Relaxed surfaces of WB2 (P63/mmc)

Miller indices refer to the conventional cell with roughly a = 3.0 Å, c = 13.9 Å. A slab's termination, or an adsorbate's site, needn't be the most stable one. Unless it was free, the lattice is the bulk crystal's, which may come from another functional.

A (10-12) slab (40 B and 20 W atoms), relaxed in r2SCAN:
60
Lattice="3.0096 0 0 0 14.9114 0 0 0 26.6446" pbc="T T F"
B 0 9.145 7.558
W 1.505 10.839 7.654
B 1.505 8.512 7.774
B 0 4.942 8.104
W 1.505 3.244 8.326
B 0 1.533 8.358
B 1.505 12.972 8.359
B 0 12.208 8.596
W 0 7.132 8.776
B 1.505 5.384 8.856
B 1.505 1.056 8.976
W 0 14.294 9.496
W 0 10.066 9.842
B 1.505 8.316 10.066
B 1.505 4.113 10.372
W 0 2.322 10.646
B 0 12.16 10.622
B 1.505 0.579 10.814
B 0 7.982 10.856
W 1.505 6.19 11.18
B 1.505 11.264 11.161
B 0 4.42 11.411
B 0 0.244 11.66
W 1.505 13.347 11.923
W 1.505 9.167 12.279
B 0 7.391 12.531
B 0 3.209 12.796
B 1.505 11.263 13.029
W 1.505 1.438 13.05
B 1.505 7.07 13.342
B 0 14.552 13.302
W 0 5.273 13.594
B 0 10.359 13.616
B 1.505 3.502 13.849
B 1.505 14.231 14.114
W 0 12.455 14.365
W 0 8.275 14.722
B 1.505 6.467 14.984
B 1.505 2.29 15.233
W 0 0.521 15.464
B 0 10.358 15.484
B 0 6.132 15.831
B 1.505 13.64 15.788
W 1.505 4.389 15.999
B 1.505 9.462 16.023
B 0 2.598 16.272
B 0 13.307 16.579
W 1.505 11.556 16.802
W 1.505 7.328 17.148
B 0 5.655 17.669
B 0 1.327 17.789
W 1.505 14.49 17.869
B 1.505 9.414 18.049
W 0 3.467 18.318
B 1.505 5.178 18.287
B 0 8.65 18.285
B 1.505 1.769 18.541
B 0 13.111 18.871
W 0 10.783 18.991
B 1.505 12.477 19.087

A (10-13) slab (40 B and 20 W atoms), relaxed in r2SCAN with the first 24 atoms held:
60
Lattice="3.0096 0 0 1.5048 16.0099 0 0 0 25.7641" pbc="T T F"
B 3.01 5.53 10.751
W 1.505 7.322 10.758
B 3.01 9.143 10.782
B 3.01 13.323 11.13
B 1.505 12.332 11.571
B 3.01 0.502 11.919
W 1.505 2.323 11.943
B 3.01 4.115 11.95
B 3.01 8.295 12.298
W 1.505 10.116 12.322
B 1.505 0.077 12.677
W 1.505 14.266 12.653
B 1.505 4.257 13.025
W 3.01 6.049 13.032
B 1.505 7.87 13.056
B 1.505 12.05 13.404
B 3.01 11.059 13.845
W 3.01 1.05 14.217
B 1.505 2.842 14.224
B 3.01 15.239 14.193
B 1.505 7.022 14.572
W 3.01 8.843 14.596
W 3.01 12.993 14.928
B 1.505 14.814 14.951
B 3.01 3.113 7.304
W 1.505 4.807 7.538
B 1.505 2.451 7.576
B 3.01 6.532 7.575
B 3.01 10.844 7.675
B 1.505 10.187 7.884
W 1.505 12.526 7.983
W 3.01 0.917 8.234
B 1.505 6.861 8.375
W 3.01 8.618 8.567
B 1.505 14.589 8.841
B 3.01 13.647 9.252
B 1.505 1.814 9.581
W 3.01 3.567 9.702
B 1.505 5.369 9.686
B 1.505 9.603 10.012
W 3.01 11.388 10.034
B 3.01 1.361 10.405
W 3.01 15.546 10.398
B 3.01 2.989 15.294
W 1.505 4.809 15.284
B 3.01 6.559 15.369
B 3.01 10.819 15.661
B 1.505 9.862 16.07
W 3.01 15.755 16.4
B 3.01 1.501 16.6
W 1.505 7.567 16.855
B 1.505 14.164 17.021
B 3.01 5.816 17.108
W 1.505 11.819 17.085
B 3.01 13.515 17.274
B 1.505 1.829 17.41
W 3.01 3.544 17.444
B 1.505 5.255 17.652
B 3.01 8.927 17.925
B 1.505 9.584 17.866

A (20-25) slab (72 B and 36 W atoms), relaxed in r2SCAN with the first 46 atoms held:
108
Lattice="3.0096 0 0 1.5048 30.8308 0 0 0 25.6384" pbc="T T F"
B 3.01 9.496 10.874
B 3.01 13.69 10.913
W 1.505 7.678 10.985
B 3.01 1.696 11.071
B 3.01 5.89 11.11
B 1.505 20.534 11.229
W 3.01 26.546 11.157
W 3.01 30.709 11.182
B 1.505 24.728 11.268
B 1.505 12.734 11.426
W 3.01 18.746 11.354
B 1.505 16.928 11.465
B 3.01 24.36 12.056
B 3.01 28.554 12.094
W 1.505 22.542 12.166
W 1.505 10.579 12.339
B 3.01 16.561 12.252
B 3.01 20.755 12.291
B 3.01 4.568 12.411
B 3.01 8.761 12.449
W 1.505 14.743 12.363
W 1.505 2.78 12.535
B 3.01 0.962 12.646
B 1.505 27.599 12.607
B 1.505 8.394 13.237
W 3.01 6.576 13.347
B 1.505 12.588 13.275
B 1.505 0.595 13.433
B 1.505 4.788 13.472
W 1.505 25.444 13.52
W 1.505 29.607 13.544
B 3.01 19.432 13.592
B 3.01 23.626 13.63
W 1.505 17.644 13.716
B 3.01 11.633 13.788
B 3.01 15.826 13.827
B 1.505 23.259 14.418
W 3.01 21.441 14.528
B 1.505 27.452 14.456
B 1.505 15.459 14.615
W 3.01 9.478 14.701
W 3.01 13.641 14.725
B 1.505 19.653 14.653
B 1.505 3.466 14.773
B 1.505 7.66 14.811
W 3.01 1.678 14.897
B 3.01 10.923 7.652
B 1.505 10.28 7.844
B 3.01 3.223 7.871
B 3.01 6.655 7.855
W 1.505 12.605 7.88
B 3.01 30.374 7.867
W 1.505 4.944 7.95
B 1.505 29.725 7.974
B 1.505 2.705 8.456
B 1.505 7.043 8.632
W 3.01 8.805 8.704
W 3.01 0.979 8.836
B 1.505 14.67 8.757
B 3.01 25.85 8.857
W 1.505 27.556 8.921
B 3.01 13.883 8.953
B 3.01 18.104 9.034
B 3.01 21.544 9.034
W 1.505 19.821 9.124
B 1.505 25.231 9.182
B 1.505 17.596 9.643
B 1.505 21.916 9.823
B 1.505 29.583 9.788
W 3.01 23.676 9.896
W 3.01 11.647 10.003
W 3.01 15.889 10.016
B 1.505 5.661 10.056
B 1.505 9.88 10.077
B 1.505 2.097 10.242
W 3.01 3.849 10.2
B 3.01 28.66 10.267
B 3.01 26.516 14.929
B 3.01 30.7 15.058
W 1.505 5.507 15.672
B 3.01 7.262 15.666
B 3.01 11.457 15.685
B 3.01 3.711 15.823
B 1.505 30.308 15.825
W 3.01 24.302 15.866
W 3.01 28.542 15.881
W 3.01 16.509 15.996
B 1.505 18.274 16.062
B 1.505 10.551 16.175
B 1.505 22.591 16.232
B 1.505 15.016 16.828
B 3.01 18.646 16.85
W 1.505 20.367 16.758
B 3.01 22.086 16.844
W 1.505 8.261 16.942
W 1.505 12.674 16.855
B 3.01 26.301 16.935
B 3.01 14.374 17.047
B 1.505 25.521 17.114
W 1.505 0.572 17.204
B 3.01 2.33 17.254
B 3.01 6.779 17.708
W 3.01 4.44 17.924
B 1.505 2.721 18.022
B 1.505 6.141 18.031
W 1.505 27.586 18
B 1.505 29.913 18.043
B 3.01 29.266 18.237

A (20-23) slab (72 B and 36 W atoms), relaxed in r2SCAN with the first 43 atoms held:
108
Lattice="3.0096 0 0 1.5048 29.0145 0 0 0 27.4861" pbc="T T F"
B 3.01 5.166 11.536
B 3.01 18.931 11.78
W 1.505 9.993 11.985
B 1.505 22.841 11.972
B 3.01 26.127 11.989
B 3.01 1.022 12.181
W 1.505 17.188 12.194
B 3.01 8.217 12.39
W 3.01 21.066 12.377
B 1.505 12.127 12.582
B 3.01 15.412 12.599
W 3.01 28.261 12.586
B 1.505 19.322 12.791
B 3.01 4.073 13.035
B 1.505 7.983 13.227
B 3.01 11.268 13.244
W 3.01 24.149 13.24
W 1.505 2.329 13.449
B 1.505 15.178 13.436
W 3.01 6.207 13.632
B 1.505 22.373 13.645
W 3.01 13.402 13.841
B 3.01 26.283 13.837
B 3.01 0.554 13.854
B 1.505 4.464 14.046
B 1.505 18.229 14.29
W 3.01 9.29 14.495
B 3.01 22.139 14.482
B 1.505 25.424 14.499
B 1.505 0.32 14.691
W 3.01 16.485 14.704
B 1.505 7.515 14.9
W 1.505 20.363 14.887
B 3.01 11.425 15.092
B 1.505 14.71 15.109
W 1.505 27.558 15.096
B 3.01 18.62 15.301
B 1.505 3.371 15.545
B 3.01 7.281 15.737
W 1.505 23.446 15.75
B 1.505 10.566 15.754
B 3.01 14.476 15.946
W 3.01 1.627 15.959
B 3.01 9.565 7.567
B 1.505 9.446 8.056
B 3.01 5.373 8.217
W 3.01 25.409 8.525
W 1.505 3.722 8.587
B 1.505 23.712 8.561
W 3.01 7.647 8.72
B 3.01 2.019 8.764
B 1.505 5.941 8.787
B 3.01 23.095 8.825
B 3.01 27.594 9.059
B 1.505 26.853 9.347
B 1.505 1.6 9.423
B 1.505 19.565 9.451
W 3.01 10.613 9.563
W 3.01 17.884 9.819
B 1.505 8.921 9.863
W 1.505 21.809 9.945
B 1.505 16.178 10.014
W 1.505 28.999 10.093
B 3.01 20.063 10.168
B 3.01 12.781 10.274
B 1.505 4.756 10.542
B 1.505 12.022 10.558
B 3.01 8.68 10.695
B 3.01 15.788 10.711
W 1.505 24.828 10.767
W 3.01 3.001 10.979
B 3.01 23.093 11.128
W 1.505 6.914 11.167
B 1.505 1.283 11.298
W 1.505 14.151 11.341
B 1.505 26.975 11.376
W 1.505 5.538 16.106
B 3.01 21.659 16.204
W 1.505 12.727 16.32
B 1.505 25.579 16.35
B 3.01 28.879 16.409
B 3.01 3.773 16.547
B 3.01 17.472 16.906
W 1.505 8.554 16.989
B 3.01 24.727 16.974
W 1.505 15.748 17.13
B 1.505 21.383 17.211
B 1.505 28.615 17.228
W 3.01 19.648 17.281
B 3.01 6.934 17.635
B 1.505 17.982 17.624
W 3.01 26.886 17.592
B 1.505 10.7 17.713
B 3.01 9.954 18.041
B 3.01 2.643 18.168
B 3.01 14.407 18.193
W 3.01 22.838 18.163
B 1.505 6.524 18.31
W 1.505 0.901 18.41
W 3.01 4.824 18.502
B 1.505 13.824 18.519
W 3.01 12.129 18.572
B 1.505 3.154 18.879
B 3.01 24.887 19.036
B 1.505 24.11 19.277
B 1.505 28.636 19.524
W 1.505 26.325 19.845
B 3.01 28.014 19.788

A (10-13) slab (80 B and 40 W atoms), relaxed in r2SCAN:
120
Lattice="3.0096 0 0 0 32.0198 0 0 0 26.5533" pbc="T T F"
B 0 30.814 7.921
B 1.505 31.467 7.861
B 0 3.122 8.118
B 1.505 19.125 8.088
W 1.505 4.835 8.323
B 0 18.461 8.343
W 0 20.818 8.328
B 0 6.55 8.351
B 0 10.866 8.441
B 1.505 22.54 8.367
B 1.505 26.894 8.485
B 1.505 10.203 8.621
B 1.505 2.561 8.656
W 0 28.587 8.692
W 1.505 12.549 8.759
B 0 26.242 8.757
W 0 0.814 8.922
W 1.505 16.937 9.022
B 1.505 6.885 9.154
B 0 22.875 9.165
W 0 8.646 9.327
W 1.505 24.632 9.351
B 1.505 14.604 9.626
B 0 30.537 9.724
B 0 13.662 10.036
B 1.505 29.584 10.128
B 1.505 1.819 10.402
B 0 17.828 10.372
W 0 3.569 10.479
B 1.505 5.388 10.469
W 1.505 19.585 10.492
B 0 21.389 10.477
B 1.505 9.623 10.772
W 0 11.407 10.801
B 0 25.635 10.781
W 1.505 27.397 10.836
B 0 1.359 11.195
W 0 15.554 11.194
B 1.505 17.373 11.196
W 1.505 31.559 11.202
B 0 5.535 11.542
B 0 9.162 11.507
B 1.505 21.537 11.543
B 1.505 25.167 11.524
W 1.505 7.333 11.559
W 0 23.345 11.557
B 0 13.331 11.919
B 1.505 29.324 11.952
B 1.505 12.346 12.341
B 0 28.343 12.372
B 0 0.512 12.73
W 1.505 2.324 12.731
B 0 4.121 12.732
B 1.505 16.517 12.721
W 0 18.328 12.726
B 1.505 20.137 12.731
B 0 8.306 13.066
W 1.505 10.107 13.094
B 1.505 24.314 13.071
W 0 26.123 13.118
W 1.505 14.269 13.436
B 1.505 0.066 13.487
B 0 16.077 13.482
W 0 30.285 13.459
B 1.505 4.251 13.821
W 0 6.048 13.822
B 1.505 7.86 13.824
B 0 20.255 13.822
W 1.505 22.064 13.828
B 0 23.875 13.832
B 1.505 12.048 14.181
B 0 28.045 14.212
B 0 11.068 14.602
B 1.505 27.06 14.635
W 0 1.039 14.995
B 1.505 2.837 15.011
B 0 15.225 15.029
W 1.505 17.047 14.996
B 0 18.855 15.011
B 1.505 31.229 15.046
B 1.505 7.013 15.359
W 0 8.833 15.351
B 0 23.018 15.358
W 1.505 24.837 15.36
W 0 12.994 15.717
B 1.505 14.757 15.773
W 1.505 28.985 15.752
B 0 30.768 15.781
B 0 2.984 16.084
W 1.505 4.803 16.074
B 1.505 19.002 16.076
W 0 20.807 16.061
B 0 6.553 16.152
B 1.505 22.563 16.181
B 0 10.808 16.425
B 1.505 26.73 16.517
B 1.505 9.854 16.829
B 0 25.788 16.927
W 0 15.76 17.203
W 1.505 31.746 17.227
B 0 1.487 17.4
B 1.505 17.517 17.389
W 0 23.454 17.532
W 1.505 7.558 17.631
B 1.505 14.149 17.796
W 0 27.842 17.794
B 0 5.811 17.897
W 1.505 11.805 17.862
B 0 30.188 17.933
B 0 13.498 18.068
B 1.505 29.526 18.112
B 1.505 1.822 18.202
W 0 3.537 18.23
B 0 17.852 18.187
W 1.505 19.574 18.226
B 1.505 21.931 18.21
B 1.505 5.25 18.435
B 0 21.267 18.466
B 1.505 9.577 18.633
B 0 8.925 18.692
